Relaxed structures: CaI2 on Bi2Te2Se

In the stack, the two sheets are strained by up to about 3% to share a cell.

The stack (Bi26Ca12I24Se13Te26), relaxed in r2SCAN+rVV10:
101
Lattice="15.492 0 0 -7.746 13.4165 0 0 0 28.6023" pbc="T T F"
Te 0 0 7.004
Te 11.321 1.031 7.005
Te 7.149 2.064 7.004
Te 2.978 3.097 7.005
Te -1.191 4.128 7.006
Te 10.13 5.16 7.004
Te 5.959 6.193 7.004
Te 1.787 7.225 7.005
Te -2.382 8.257 7.005
Te 8.939 9.289 7.005
Te 4.767 10.32 7.006
Te 0.595 11.351 7.005
Te -3.576 12.385 7.006
Bi 8.938 0.346 8.764
Bi 4.769 1.376 8.763
Bi 0.596 2.409 8.761
Bi 11.915 3.441 8.764
Bi 7.746 4.471 8.765
Bi 3.576 5.503 8.762
Bi -0.596 6.537 8.762
Bi 10.724 7.567 8.763
Bi 6.554 8.598 8.762
Bi 2.383 9.633 8.762
Bi -1.786 10.664 8.762
Bi -5.958 11.696 8.761
Bi 5.361 12.73 8.762
Se 2.38 0.69 10.627
Se 13.704 1.714 10.625
Se 9.531 2.749 10.621
Se 5.364 3.789 10.621
Se 1.195 4.816 10.623
Se -2.979 5.844 10.62
Se 8.348 6.879 10.622
Se 4.175 7.915 10.621
Se -0.002 8.945 10.622
Se -4.172 9.975 10.626
Se 7.153 11.01 10.628
Se 2.975 12.042 10.624
Se -1.196 13.076 10.62
Bi 11.323 1.031 12.489
Bi 7.149 2.064 12.491
Bi 2.979 3.093 12.485
Bi -1.192 4.123 12.48
Bi 10.128 5.16 12.489
Bi 5.961 6.193 12.485
Bi 1.79 7.224 12.469
Bi -2.387 8.257 12.475
Bi 8.937 9.291 12.489
Bi 4.771 10.323 12.483
Bi 0.595 11.356 12.477
Bi -3.579 12.386 12.487
Bi -7.745 13.415 12.49
Te 8.928 0.345 14.248
Te 0.608 2.41 14.246
Te 11.923 3.435 14.249
Te 3.584 5.515 14.232
Te -0.588 6.53 14.217
Te 10.726 7.556 14.244
Te 6.551 8.608 14.248
Te 2.374 9.641 14.222
Te -1.797 10.654 14.231
Te 4.768 1.376 14.253
Te 7.748 4.474 14.256
Te -5.96 11.692 14.256
Te 5.358 12.734 14.253
I 2.89 0.172 18.032
I 10.647 0.169 18.039
I -0.993 2.406 18.042
I 6.767 2.404 18.032
I 10.631 4.649 18.038
I 6.765 6.87 18.038
I -4.853 9.127 18.043
I 6.77 11.345 18.033
I 2.881 4.631 18.059
I -0.989 6.886 18.079
I 2.901 9.103 18.072
I -0.968 11.36 18.06
Ca 0.311 0.169 19.824
Ca 8.059 0.173 19.828
Ca 4.184 2.403 19.826
Ca 11.927 2.407 19.826
Ca 0.308 4.639 19.833
Ca 8.055 4.641 19.825
Ca -3.567 6.879 19.831
Ca 4.187 6.875 19.832
Ca 0.31 9.116 19.836
Ca 8.055 9.114 19.825
Ca -3.565 11.353 19.828
Ca 4.186 11.353 19.829
I 5.474 0.171 21.608
I 13.221 0.17 21.607
I 1.601 2.404 21.608
I 9.348 2.406 21.607
I -2.273 4.642 21.608
I 5.474 4.641 21.608
I 1.601 6.877 21.609
I 9.346 6.879 21.607
I -2.273 9.115 21.609
I 5.476 9.114 21.608
I -6.145 11.351 21.607
I 1.603 11.352 21.608
